Relaxed point defects in ScC (Pnma)

Each is one defect in a periodic cell, named by the atoms that it adds and removes. Nearby atoms may have rearranged, and its site needn't be the most stable one. Unless it was free, the lattice is the bulk crystal's, which may come from another functional.

S in place of one C atom (C31SSc32), relaxed in PBEsol:
64
Lattice="0 9.339 0 -5.9364 -4.6695 -7.0035 -5.9364 4.6695 7.0035" pbc="T T T"
Sc -5.546 -3.5 -5.999
Sc -5.532 1.173 -5.985
C -4.445 -1.921 -4.365
C -4.436 -0.393 -4.37
C -4.439 2.725 -4.38
C -4.439 4.268 -4.366
Sc -6.59 -1.147 -4.181
Sc -6.574 3.495 -4.177
Sc -5.327 5.889 -2.934
Sc -5.295 1.169 -2.822
C -7.444 6.612 -2.651
C -7.452 0.401 -2.65
C -7.453 1.929 -2.633
Sc -3.298 3.427 -2.566
C -7.428 5.068 -2.639
Sc -9.294 -1.172 -2.486
Sc -3.352 -1.149 -2.498
Sc -9.315 3.493 -2.488
Sc -6.463 3.406 -1.038
Sc -6.351 8.196 -1.02
C -10.409 0.394 -0.856
C -4.472 0.416 -0.855
C -10.406 1.933 -0.858
C -4.456 1.977 -0.852
S -4.489 4.937 -0.886
C -10.392 5.07 -0.854
C -10.393 6.6 -0.854
C -4.472 6.764 -0.893
Sc -8.283 1.146 -0.66
Sc -2.322 1.168 -0.683
Sc -8.241 5.833 -0.673
Sc -2.252 5.882 -0.662
Sc -9.558 3.5 0.661
Sc -9.548 8.167 0.668
Sc -3.597 8.202 0.703
Sc -3.546 3.413 0.788
C -1.454 4.278 0.85
C -1.456 7.413 0.849
C -7.43 2.722 0.873
C -1.428 2.725 0.861
C -7.418 4.266 0.86
C -7.4 7.4 0.865
C -7.412 8.937 0.863
C -1.455 8.949 0.863
Sc -5.548 1.169 1.017
Sc -5.576 5.897 1.093
Sc -8.51 5.819 2.475
Sc -2.584 5.833 2.476
Sc -8.519 10.509 2.503
Sc -2.56 10.483 2.5
C -4.451 7.397 2.642
C -4.447 2.722 2.684
C -4.445 4.276 2.66
C -4.437 8.943 2.66
Sc -6.576 3.496 2.826
Sc -6.577 8.183 2.833
Sc -5.293 5.834 4.18
Sc -5.291 10.507 4.182
C -7.431 6.598 4.341
C -7.422 5.061 4.356
C -7.438 9.742 4.366
C -7.423 11.286 4.361
Sc -6.324 8.173 5.992
Sc -6.315 12.859 5.982
